Relaxed structures from a DFT study of interstitial H near the interface of amorphous HfO2 on monolayer WSe2

They can include metastable forms and reference structures, such as a clean host or a free molecule. Learned potentials proposed many of the starting structures, and made any amorphous part.

A periodic cell (H9Hf50O104Se32W16, charge +1), relaxed in r2SCAN+rVV10:
211
Lattice="13.1978 0 0 0 11.4296 0 0 0 20.1295" pbc="T T T"
Se 6.981 3.531 1.535
Se 10.329 3.529 1.55
Se 8.652 6.422 1.532
Se 2.021 0.667 1.624
Se 5.32 0.701 1.606
Se 8.665 0.678 1.551
Se 11.958 0.681 1.592
Se 0.389 3.531 1.584
Se 3.653 3.505 1.605
Se 2.021 6.407 1.6
Se 5.291 6.401 1.558
Se 11.962 6.393 1.573
Se 0.391 9.256 1.595
Se 3.65 9.298 1.614
Se 7.011 9.285 1.567
Se 10.317 9.267 1.572
W 5.341 2.613 3.249
W 8.66 2.592 3.198
W 3.661 5.432 3.237
W 10.299 5.441 3.207
W 6.993 5.452 3.178
W 5.331 8.33 3.209
W 8.655 8.319 3.219
W 7.012 11.185 3.235
W 10.3 11.165 3.247
W 2.014 2.572 3.279
W 11.939 2.585 3.255
W 0.374 5.436 3.255
W 2.033 8.31 3.273
W 11.941 8.292 3.25
W 0.382 11.149 3.287
W 3.682 11.171 3.293
Se 7.036 3.568 4.849
Se 5.341 6.405 4.829
Se 8.636 6.393 4.849
Se 5.378 0.721 4.936
Se 8.655 0.71 4.899
Se 11.927 0.688 4.936
Se 0.365 3.547 4.936
Se 3.665 3.541 4.912
Se 10.276 3.554 4.89
Se 2.016 6.391 4.907
Se 11.917 6.386 4.917
Se 0.377 9.237 4.944
Se 3.706 9.246 4.932
Se 6.994 9.264 4.882
Se 10.289 9.255 4.913
Se 2.027 0.674 4.962
H 5.838 6.636 7.038
H 2.856 5.693 7.117
O 5.436 3.459 7.23
H 8.466 7.049 7.285
H 0.367 0.345 7.541
O 3.536 6.07 7.691
O 0.096 10.862 7.738
O 0.992 2.083 7.763
O 11.008 2.47 7.833
O 6.145 6.289 7.891
H 6.362 10.215 7.924
Hf 5.947 1.783 8.016
O 8.381 7.728 7.972
O 2.768 9.373 8.168
O 4.122 0.925 8.418
O 7.897 1.33 8.476
O 13.117 5.037 8.486
O 1.025 7.655 8.538
Hf 12.725 3.162 8.597
O 6.107 10.866 8.596
Hf 4.994 4.716 8.742
O 11.927 8.633 8.899
O 10.674 6.382 9.014
Hf 2.41 1.886 9.107
O 3.179 3.789 9.145
Hf 2.963 7.475 9.106
Hf 0.626 9.637 9.12
Hf 10.003 8.25 9.288
O 4.99 8.503 9.298
Hf 4 10.4 9.287
Hf 9.968 2.039 9.385
Hf 6.841 7.445 9.481
O 8.782 3.741 9.588
Hf 12.724 6.683 9.553
O 5.823 2.902 9.665
O 9.867 11.193 9.724
O 8.103 9.191 9.827
O 2.083 11.39 9.797
Hf 7.883 11.235 9.882
O 0.839 2.89 10.228
O 6.5 5.451 10.187
O 4.098 6.047 10.2
O 11.73 1.313 10.321
O 11.305 3.629 10.311
Hf 9.922 5.181 10.591
O 1.66 6.244 10.592
O 2.29 9.044 10.596
O 8.777 7.015 10.696
O 13.044 10.568 10.942
Hf 7.302 3.328 11.01
Hf 2.354 4.351 11.011
O 8.419 1.451 11.079
O 3.164 2.119 11.134
O 13.133 8.025 11.17
O 10.48 8.966 11.201
O 4.337 10.775 11.311
O 11.571 6.071 11.384
Hf 11.161 11.081 11.4
O 6.381 7.838 11.56
O 7.066 10.513 11.646
Hf 12.629 2.637 11.822
Hf 1.674 11.014 11.837
Hf 5.226 6.058 11.907
O 8.846 4.343 12.103
Hf 1.726 7.746 12.125
Hf 8.444 8.727 12.06
O 6.291 1.886 12.24
Hf 4.387 1.284 12.42
O 0.863 4.23 12.371
O 3.747 4.687 12.389
O 3.821 7.806 12.444
O 6.324 4.423 12.515
Hf 5.273 9.364 12.597
O 0.755 1.245 12.664
Hf 11.698 7.657 12.654
O 11.266 1.222 12.782
O 9.363 10.659 12.867
Hf 7.639 0.516 13.12
O 1.355 9.499 13.152
O 2.951 0.156 13.342
O 11.775 3.71 13.34
O 9.733 8.027 13.48
O 0.443 7.086 13.58
O 11.889 9.54 13.647
O 5.606 11.296 13.608
O 7.135 8.933 13.681
O 8.542 2.25 13.779
Hf 7.84 4.227 13.931
O 3.701 2.471 13.986
Hf 0.035 5.05 14.136
O 7.968 6.228 14.085
O 11.444 6.199 14.148
O 5.219 6.302 14.057
Hf 10.52 2.411 14.264
Hf 4.267 4.357 14.446
Hf 1.883 1.533 14.475
O 2.661 5.595 14.596
O 4.787 8.999 14.617
O 0.693 3.126 14.833
Hf 10.209 10.056 14.799
O 6.232 3.881 15.073
O 9.599 4.262 15.128
Hf 9.747 6.494 15.15
Hf 6.63 7.537 15.088
Hf 0.324 9.415 15.057
O 7.709 11.328 15.096
O 10.189 0.672 15.316
Hf 3.481 7.289 15.267
O 1.224 11.242 15.441
Hf 5.623 10.732 15.555
O 2.037 8.591 15.775
O 10.158 8.355 15.923
O 11.923 10.337 16.006
O 11.503 2.604 16.102
O 13.149 5.191 16.154
O 7.947 6.841 16.433
O 5.186 7.096 16.405
O 2.291 2.082 16.478
O 4.219 3.985 16.533
O 6.073 1.133 16.62
O 6.672 9.339 16.579
O 12.867 8.033 16.829
O 4.01 11.07 16.802
Hf 8.31 0.781 16.92
O 8.131 2.864 16.858
Hf 0.243 3.222 16.901
Hf 11.398 0.584 17.15
Hf 6.199 3.4 17.073
O 10.209 5.838 17.082
O 2.943 6.591 17.087
O 9.612 10.597 17.147
Hf 10.093 3.729 17.267
Hf 1.947 0.151 17.414
O 0.086 1.193 17.599
Hf 1.674 8.016 17.84
Hf 10.808 8.902 17.79
Hf 12.368 6.123 17.908
O 9.961 1.688 17.997
O 6.447 5.142 18.044
Hf 3.214 3.121 18.095
O 11.901 4.099 18.171
Hf 4.735 6.487 18.237
Hf 8.165 6.436 18.321
O 1.38 9.959 18.319
Hf 5.088 0.504 18.41
O 1.42 3.777 18.37
O 7.316 0.056 18.522
Hf 7.089 9.435 18.539
O 8.87 8.371 18.59
O 5.236 2.578 18.654
O 11.735 10.544 18.698
O 3.12 1.13 18.788
O 9.004 4.578 18.924
O 0.796 6.624 18.883
O 11.265 7.406 18.937
O 6.46 7.502 18.903
O 3.6 8.098 18.927
H 12.676 10.423 18.93
O 3.63 4.976 19.146
H 2.708 5.292 19.244
H 4.104 8.929 19.153
O 5.268 10.095 19.154
H 8.482 3.992 19.489

A periodic cell (H9Hf50O104Se32W16, charge +1), relaxed in r2SCAN+rVV10:
211
Lattice="13.1978 0 0 0 11.4296 0 0 0 20.1295" pbc="T T T"
Se 8.694 0.658 1.544
Se 7.009 3.506 1.537
Se 10.356 3.503 1.548
Se 8.68 6.392 1.526
Se 2.048 0.647 1.615
Se 5.352 0.682 1.597
Se 11.988 0.66 1.583
Se 0.42 3.51 1.582
Se 3.684 3.485 1.606
Se 2.056 6.377 1.606
Se 5.321 6.37 1.557
Se 12.002 6.36 1.582
Se 0.421 9.232 1.586
Se 10.349 9.243 1.563
Se 3.681 9.272 1.602
Se 7.04 9.26 1.553
W 5.372 2.587 3.249
W 8.685 2.569 3.199
W 3.696 5.408 3.243
W 7.023 5.425 3.18
W 10.329 5.416 3.203
W 5.365 8.305 3.197
W 8.685 8.294 3.206
W 11.973 8.268 3.244
W 10.33 11.142 3.236
W 7.042 11.159 3.224
W 2.043 2.549 3.274
W 11.969 2.562 3.251
W 0.409 5.408 3.261
W 2.064 8.289 3.263
W 0.411 11.125 3.278
W 3.712 11.149 3.278
Se 5.38 6.39 4.834
Se 8.669 6.373 4.842
Se 5.408 0.687 4.927
Se 8.685 0.681 4.889
Se 11.955 0.663 4.928
Se 0.396 3.517 4.937
Se 3.695 3.51 4.911
Se 7.058 3.543 4.859
Se 10.305 3.53 4.885
Se 2.046 6.377 4.907
Se 11.946 6.364 4.915
Se 0.408 9.216 4.937
Se 3.74 9.227 4.908
Se 7.027 9.238 4.87
Se 10.317 9.23 4.902
Se 2.057 0.647 4.953
H 3.131 5.611 6.861
H 6.134 6.377 7.001
O 5.385 3.347 7.271
H 8.62 6.985 7.285
H 0.279 0.265 7.582
O 3.598 5.904 7.655
O 0.886 2.057 7.781
O 10.971 2.556 7.822
O 0.03 10.776 7.775
O 6.312 6.087 7.91
O 3.303 9.171 7.948
O 8.465 7.652 7.972
Hf 5.917 1.625 8.055
O 3.962 0.903 8.236
H 5.282 8.565 8.167
O 7.936 1.203 8.355
O 13.183 5.045 8.413
O 1.01 7.717 8.453
Hf 12.668 3.194 8.64
Hf 5.011 4.605 8.753
Hf 2.925 7.439 8.91
O 11.893 8.61 8.863
O 10.682 6.34 8.999
O 5.944 11.104 9.009
Hf 2.35 1.852 9.054
O 5.336 8.431 9.128
Hf 9.802 1.859 9.188
O 3.217 3.686 9.289
Hf 10.018 8.236 9.317
Hf 0.483 9.624 9.256
Hf 3.97 10.466 9.268
Hf 12.727 6.652 9.498
Hf 7.036 7.234 9.506
O 8.863 3.64 9.623
O 5.857 2.786 9.689
O 9.84 11.099 9.662
O 2.017 11.289 9.66
O 8.117 9.098 9.867
Hf 7.761 11.109 9.873
O 4.097 6.113 10.124
O 6.5 5.31 10.232
O 11.529 1.435 10.312
O 0.855 2.861 10.261
O 2.414 8.955 10.344
O 11.566 3.855 10.385
Hf 10.005 5.119 10.601
O 1.573 6.247 10.552
O 8.817 6.941 10.726
O 8.377 1.358 11.021
Hf 7.318 3.27 11.035
Hf 2.257 4.42 10.991
O 13.169 8.172 11.041
O 13.019 10.747 10.952
O 3.053 1.667 11.119
O 10.484 8.969 11.216
O 11.592 6.21 11.347
O 4.291 10.642 11.352
Hf 11.079 11.144 11.383
O 6.361 7.78 11.513
O 7.085 10.43 11.703
Hf 12.587 2.713 11.842
Hf 1.719 11.311 11.773
Hf 5.193 6.021 11.866
Hf 1.761 7.85 11.996
O 8.868 4.321 12.097
Hf 8.453 8.704 12.09
O 6.322 1.859 12.281
O 3.716 4.649 12.323
Hf 4.437 1.201 12.444
O 0.842 4.258 12.401
O 3.8 7.782 12.426
O 6.306 4.388 12.551
Hf 11.734 7.721 12.634
Hf 5.274 9.302 12.606
O 0.764 1.358 12.735
O 11.278 1.261 12.783
O 9.382 10.658 12.879
O 1.43 9.641 12.977
Hf 7.664 0.485 13.135
O 2.966 0.199 13.396
O 11.794 3.748 13.404
O 0.509 7.138 13.454
O 9.784 8.069 13.518
O 11.932 9.618 13.551
O 5.614 11.248 13.609
O 7.128 8.863 13.694
O 8.555 2.237 13.77
O 3.775 2.5 13.943
Hf 7.865 4.23 13.926
O 5.215 6.3 14.005
O 8.017 6.23 14.08
Hf 0.083 5.114 14.191
O 11.506 6.262 14.15
Hf 10.531 2.411 14.284
Hf 4.326 4.374 14.435
Hf 1.956 1.643 14.497
O 2.665 5.562 14.586
O 4.743 8.978 14.625
Hf 0.452 9.625 14.821
Hf 10.279 10.027 14.821
O 0.739 3.207 14.887
O 6.277 3.926 15.107
O 9.617 4.25 15.13
Hf 6.63 7.489 15.104
O 7.706 11.287 15.104
Hf 9.794 6.484 15.171
Hf 3.422 7.282 15.245
O 10.192 0.656 15.311
O 1.316 11.324 15.41
Hf 5.622 10.7 15.565
O 1.865 8.522 15.713
O 12.045 10.363 15.901
O 10.222 8.327 15.959
O 11.52 2.577 16.109
O 13.111 5.22 16.227
O 7.962 6.814 16.439
O 5.141 7.012 16.361
O 2.345 2.091 16.491
O 4.244 3.986 16.527
O 6.078 1.106 16.623
O 6.637 9.281 16.58
O 4.016 11.047 16.812
Hf 8.349 0.729 16.915
O 8.151 2.81 16.859
Hf 0.232 3.238 16.933
Hf 11.434 0.53 17.135
Hf 6.226 3.386 17.083
O 10.205 5.791 17.098
O 2.881 6.616 17.065
O 12.71 7.949 17.141
O 9.702 10.542 17.103
Hf 10.093 3.684 17.282
Hf 1.971 0.153 17.425
O 0.118 1.176 17.585
Hf 1.566 7.979 17.844
Hf 10.825 8.798 17.868
O 9.988 1.628 17.99
O 6.456 5.124 18.049
Hf 3.234 3.122 18.1
Hf 12.325 6.069 18.087
O 11.883 4.019 18.221
Hf 4.706 6.478 18.218
Hf 8.175 6.406 18.336
O 1.388 9.943 18.291
Hf 5.102 0.495 18.413
O 1.428 3.749 18.397
O 7.345 11.427 18.5
O 8.827 8.361 18.594
Hf 7.046 9.389 18.553
O 5.248 2.568 18.66
O 11.793 10.472 18.663
O 3.136 1.123 18.794
O 8.993 4.53 18.929
O 6.428 7.463 18.897
O 3.563 8.073 18.906
H 12.746 10.35 18.851
O 0.811 6.571 18.981
O 3.613 4.983 19.138
O 11.086 7.257 19.076
H 4.04 8.903 19.16
O 5.25 10.094 19.17
H 2.69 5.296 19.252
H 8.469 3.953 19.502

A periodic cell (H9Hf50O104Se32W16, charge +1), relaxed in r2SCAN+rVV10:
211
Lattice="13.1978 0 0 0 11.4296 0 0 0 20.1295" pbc="T T T"
Se 8.696 0.647 1.545
Se 10.359 3.487 1.544
Se 8.685 6.368 1.526
Se 2.057 0.621 1.629
Se 11.99 0.637 1.593
Se 5.344 0.67 1.609
Se 0.422 3.487 1.575
Se 3.684 3.466 1.606
Se 7.007 3.491 1.551
Se 5.315 6.348 1.56
Se 2.054 6.365 1.6
Se 11.994 6.351 1.569
Se 0.425 9.212 1.591
Se 7.033 9.242 1.631
Se 10.359 9.226 1.559
Se 3.675 9.252 1.616
W 8.699 2.553 3.205
W 0.407 5.391 3.249
W 3.688 5.382 3.245
W 7.024 5.417 3.19
W 10.329 5.395 3.205
W 5.303 8.248 3.228
W 8.75 8.239 3.22
W 11.978 8.255 3.248
W 10.325 11.122 3.246
W 7.045 11.214 3.248
W 2.045 2.532 3.278
W 11.972 2.546 3.251
W 5.361 2.571 3.263
W 2.059 8.269 3.278
W 0.414 11.101 3.288
W 3.719 11.124 3.304
Se 7.04 9.215 4.747
Se 11.96 0.648 4.934
Se 8.706 0.688 4.917
Se 0.396 3.505 4.933
Se 3.687 3.496 4.927
Se 7.064 3.527 4.861
Se 10.318 3.514 4.893
Se 2.038 6.344 4.912
Se 5.358 6.33 4.851
Se 8.68 6.329 4.866
Se 11.954 6.343 4.912
Se 10.345 9.217 4.922
Se 2.052 0.634 4.965
Se 5.391 0.692 4.955
Se 0.406 9.196 4.95
Se 3.709 9.204 4.956
H 7.139 9.156 6.234
H 5.739 6.699 7.082
O 5.457 3.453 7.257
H 2.77 5.65 7.278
H 8.488 7.03 7.331
H 0.369 0.37 7.541
O 3.525 6.093 7.688
O 0.133 10.866 7.685
O 0.937 2.1 7.759
O 10.979 2.505 7.816
O 6.117 6.329 7.892
O 8.375 7.77 7.946
Hf 5.955 1.744 8.102
O 2.831 9.395 8.167
O 4.017 0.979 8.264
O 7.962 1.363 8.441
O 13.093 5.061 8.467
O 1.039 7.689 8.536
Hf 12.684 3.184 8.62
Hf 4.99 4.718 8.733
O 11.931 8.659 8.898
O 6.028 11.138 8.906
O 10.665 6.413 9.009
Hf 2.388 1.905 9.078
O 3.162 3.815 9.13
Hf 2.988 7.538 9.117
Hf 0.645 9.668 9.107
Hf 9.92 2.026 9.35
Hf 10.002 8.282 9.301
O 5.01 8.538 9.321
Hf 4.068 10.494 9.272
Hf 12.727 6.709 9.547
Hf 6.824 7.486 9.489
O 8.766 3.753 9.591
O 5.795 2.909 9.709
O 9.861 11.211 9.706
O 8.096 9.205 9.836
O 2.086 11.409 9.782
Hf 7.802 11.234 9.873
O 0.832 2.931 10.23
O 6.492 5.474 10.18
O 4.083 6.065 10.209
O 11.736 1.346 10.281
O 11.296 3.656 10.316
Hf 9.913 5.195 10.583
O 1.635 6.254 10.595
O 2.258 9.048 10.602
O 8.776 7.038 10.698
O 13.049 10.59 10.919
Hf 7.297 3.338 11.018
Hf 2.347 4.372 11.002
O 8.377 1.459 11.078
O 3.166 2.115 11.111
O 13.116 8.037 11.182
O 10.48 8.981 11.207
O 4.272 10.777 11.339
Hf 11.153 11.11 11.346
O 11.562 6.085 11.38
O 6.378 7.847 11.574
O 7.054 10.505 11.676
Hf 12.626 2.655 11.812
Hf 1.694 11.02 11.822
Hf 5.22 6.068 11.898
O 8.848 4.355 12.107
Hf 1.712 7.753 12.123
Hf 8.437 8.751 12.065
O 6.28 1.913 12.283
Hf 4.376 1.299 12.418
O 0.865 4.246 12.384
O 3.747 4.689 12.386
O 3.809 7.813 12.446
O 6.325 4.446 12.521
Hf 5.259 9.376 12.591
O 0.753 1.258 12.656
Hf 11.69 7.663 12.651
O 11.252 1.239 12.751
O 9.361 10.67 12.868
Hf 7.63 0.528 13.115
O 1.355 9.514 13.153
O 11.776 3.715 13.349
O 2.941 0.174 13.354
O 9.729 8.05 13.494
O 0.436 7.104 13.597
O 5.592 11.304 13.607
O 7.13 8.941 13.695
O 11.895 9.537 13.659
O 8.55 2.256 13.786
Hf 7.843 4.23 13.929
O 3.683 2.484 13.986
Hf 0.032 5.057 14.14
O 7.972 6.232 14.087
O 11.436 6.203 14.149
O 5.213 6.311 14.058
Hf 10.525 2.405 14.256
Hf 4.267 4.364 14.435
Hf 1.868 1.54 14.466
O 2.661 5.598 14.602
O 4.778 9.006 14.617
O 0.687 3.139 14.847
Hf 10.219 10.043 14.779
Hf 0.329 9.418 15.046
O 6.232 3.885 15.075
O 9.6 4.265 15.14
Hf 6.624 7.536 15.073
O 7.697 11.343 15.099
Hf 9.745 6.498 15.152
O 10.199 0.661 15.312
Hf 3.477 7.295 15.264
O 1.215 11.247 15.444
Hf 5.621 10.737 15.543
O 2.033 8.595 15.786
O 10.154 8.356 15.931
O 11.922 10.32 16.022
O 11.502 2.6 16.105
O 13.14 5.198 16.166
O 7.938 6.85 16.43
O 5.181 7.109 16.405
O 2.288 2.08 16.482
O 4.218 3.99 16.535
O 6.064 1.139 16.622
O 6.668 9.343 16.575
O 4.01 11.063 16.808
Hf 8.31 0.778 16.918
O 8.129 2.862 16.869
Hf 0.237 3.226 16.905
O 12.864 8.025 16.853
Hf 11.397 0.581 17.145
Hf 6.194 3.392 17.066
O 10.191 5.846 17.101
O 2.94 6.593 17.091
O 9.608 10.598 17.171
Hf 10.091 3.727 17.262
Hf 1.942 0.15 17.41
O 0.084 1.192 17.606
Hf 1.67 8.014 17.845
Hf 10.816 8.905 17.787
Hf 12.365 6.128 17.921
O 9.963 1.689 17.999
O 6.449 5.137 18.045
Hf 3.212 3.115 18.087
O 11.894 4.102 18.18
Hf 4.736 6.48 18.225
Hf 8.17 6.429 18.305
O 1.383 9.959 18.333
Hf 5.085 0.496 18.402
O 1.42 3.774 18.378
O 7.311 0.054 18.521
Hf 7.093 9.428 18.516
O 8.87 8.366 18.604
O 5.232 2.57 18.66
O 11.744 10.544 18.708
O 3.118 1.124 18.792
O 8.999 4.569 18.934
O 0.797 6.622 18.902
O 6.459 7.499 18.908
O 3.605 8.088 18.942
H 12.693 10.419 18.905
O 11.266 7.414 18.957
O 3.628 4.972 19.153
H 2.704 5.287 19.224
H 4.116 8.919 19.151
O 5.282 10.095 19.18
H 8.441 3.972 19.45

A periodic cell (H9Hf50O104Se32W16, charge -1), relaxed in r2SCAN+rVV10:
211
Lattice="13.1978 0 0 0 11.4296 0 0 0 20.1295" pbc="T T T"
Se 8.687 0.653 1.543
Se 7.004 3.504 1.532
Se 10.349 3.5 1.542
Se 8.672 6.395 1.521
Se 10.34 9.244 1.547
Se 2.047 0.644 1.617
Se 5.344 0.677 1.6
Se 11.983 0.658 1.583
Se 0.415 3.504 1.575
Se 3.68 3.481 1.6
Se 2.049 6.381 1.589
Se 5.316 6.373 1.552
Se 11.986 6.361 1.556
Se 0.42 9.235 1.58
Se 3.678 9.273 1.609
Se 7.033 9.261 1.555
W 5.365 2.586 3.246
W 8.682 2.565 3.194
W 11.963 2.56 3.246
W 0.402 5.413 3.241
W 3.684 5.406 3.232
W 7.018 5.425 3.174
W 10.321 5.415 3.193
W 5.359 8.303 3.201
W 8.683 8.295 3.202
W 11.965 8.268 3.223
W 10.324 11.136 3.232
W 7.037 11.156 3.227
W 2.041 2.548 3.272
W 2.058 8.283 3.261
W 0.407 11.125 3.277
W 3.707 11.146 3.287
Se 5.365 6.378 4.824
Se 8.664 6.374 4.841
Se 5.403 0.689 4.927
Se 8.681 0.678 4.893
Se 11.948 0.66 4.928
Se 0.39 3.525 4.926
Se 3.693 3.516 4.912
Se 7.057 3.542 4.852
Se 10.3 3.53 4.882
Se 2.041 6.367 4.901
Se 11.941 6.366 4.898
Se 0.396 9.21 4.929
Se 3.731 9.219 4.925
Se 7.027 9.234 4.875
Se 10.32 9.224 4.889
Se 2.049 0.649 4.957
H 5.644 6.74 7.093
O 5.449 3.444 7.261
H 2.659 5.621 7.361
H 0.375 0.389 7.532
H 8.45 6.702 7.483
O 3.447 6.062 7.709
H 9.722 9.575 7.72
O 0.16 10.88 7.675
O 0.927 2.114 7.777
O 10.972 2.506 7.856
O 5.986 6.349 7.909
Hf 5.958 1.73 8.098
O 8.346 7.428 8.107
O 2.813 9.4 8.178
O 4.007 0.983 8.264
O 7.961 1.368 8.453
O 13.093 5.069 8.492
Hf 12.676 3.198 8.645
O 1.053 7.676 8.552
Hf 4.956 4.702 8.724
O 12 8.663 8.923
O 6.017 11.14 8.909
O 10.681 6.442 9.003
Hf 2.381 1.901 9.085
O 3.139 3.81 9.14
Hf 2.987 7.537 9.131
Hf 0.659 9.671 9.089
Hf 10.007 8.399 9.151
Hf 4.069 10.489 9.273
Hf 9.931 2.041 9.406
O 4.973 8.545 9.353
Hf 6.812 7.445 9.501
O 8.754 3.771 9.593
Hf 12.697 6.735 9.56
O 5.773 2.89 9.71
O 8.07 9.169 9.828
Hf 7.818 11.205 9.833
O 9.87 11.272 9.819
O 2.092 11.411 9.789
O 6.463 5.445 10.174
O 4.058 6.045 10.229
O 11.768 1.361 10.318
O 0.832 2.947 10.252
O 11.276 3.665 10.34
Hf 9.879 5.263 10.552
O 1.63 6.265 10.629
O 2.248 9.052 10.626
O 8.715 7.002 10.813
O 13.064 10.588 10.921
Hf 7.281 3.35 11.006
Hf 2.336 4.386 11.007
O 8.32 1.47 11.081
O 3.16 2.109 11.119
O 13.101 8.034 11.216
O 10.462 9.004 11.189
O 4.272 10.782 11.344
O 11.539 6.085 11.395
Hf 11.167 11.098 11.389
O 6.335 7.84 11.588
O 7.064 10.504 11.658
Hf 12.613 2.672 11.82
Hf 1.692 11.02 11.818
Hf 5.203 6.067 11.905
Hf 8.442 8.729 12.029
O 8.844 4.333 12.104
Hf 1.695 7.758 12.141
O 6.263 1.947 12.324
Hf 4.374 1.297 12.421
O 0.857 4.27 12.397
O 3.739 4.674 12.398
O 6.32 4.466 12.525
O 3.786 7.809 12.487
Hf 11.659 7.675 12.64
Hf 5.258 9.373 12.586
O 0.751 1.266 12.661
O 11.256 1.252 12.777
O 9.369 10.697 12.886
Hf 7.627 0.535 13.09
O 1.346 9.528 13.165
O 2.94 0.174 13.361
O 11.769 3.728 13.369
O 9.723 8.078 13.51
O 0.42 7.135 13.637
O 11.883 9.567 13.642
O 5.599 11.299 13.6
O 7.128 8.94 13.685
O 8.55 2.251 13.807
Hf 7.849 4.231 13.909
O 3.679 2.479 13.996
Hf 0.019 5.071 14.142
O 7.974 6.234 14.09
O 5.212 6.312 14.068
O 11.423 6.214 14.152
Hf 10.519 2.41 14.266
Hf 4.268 4.361 14.434
Hf 1.861 1.54 14.459
O 2.664 5.6 14.604
O 4.783 9.011 14.62
O 0.688 3.149 14.848
Hf 10.203 10.05 14.77
Hf 0.319 9.411 15.036
O 6.234 3.887 15.071
Hf 6.627 7.544 15.069
O 7.7 11.343 15.095
O 9.594 4.272 15.15
Hf 9.738 6.507 15.156
Hf 3.482 7.301 15.25
O 10.188 0.669 15.333
O 1.206 11.249 15.442
Hf 5.633 10.739 15.537
O 2.035 8.602 15.778
O 10.147 8.365 15.936
O 11.913 10.324 16.017
O 11.503 2.604 16.111
O 13.135 5.202 16.169
O 7.934 6.853 16.433
O 5.179 7.122 16.403
O 2.279 2.087 16.482
O 4.215 3.988 16.532
O 6.066 1.146 16.614
O 6.678 9.35 16.576
O 12.863 8.028 16.843
O 4.011 11.076 16.794
Hf 8.311 0.784 16.909
O 8.129 2.865 16.875
Hf 0.238 3.228 16.902
Hf 6.194 3.399 17.06
O 10.191 5.853 17.104
O 2.94 6.598 17.08
Hf 11.395 0.583 17.15
O 9.603 10.607 17.195
Hf 10.089 3.733 17.265
Hf 1.945 0.152 17.399
O 0.083 1.196 17.606
Hf 1.671 8.018 17.831
Hf 10.811 8.914 17.786
Hf 12.362 6.132 17.92
O 9.965 1.697 18.002
O 6.442 5.143 18.039
Hf 3.21 3.119 18.087
O 11.892 4.108 18.18
Hf 4.733 6.49 18.222
Hf 8.164 6.436 18.312
O 1.385 9.963 18.321
Hf 5.086 0.503 18.397
O 1.418 3.78 18.375
O 7.304 0.066 18.515
Hf 7.096 9.44 18.526
O 8.869 8.367 18.597
O 5.23 2.578 18.651
O 11.752 10.547 18.704
O 3.117 1.128 18.783
O 8.995 4.576 18.928
O 0.799 6.625 18.888
O 6.456 7.509 18.895
O 3.598 8.097 18.928
H 12.699 10.422 18.909
O 11.27 7.425 18.95
O 3.627 4.979 19.139
H 4.107 8.928 19.144
O 5.27 10.095 19.148
H 2.705 5.294 19.229
H 8.459 3.986 19.476
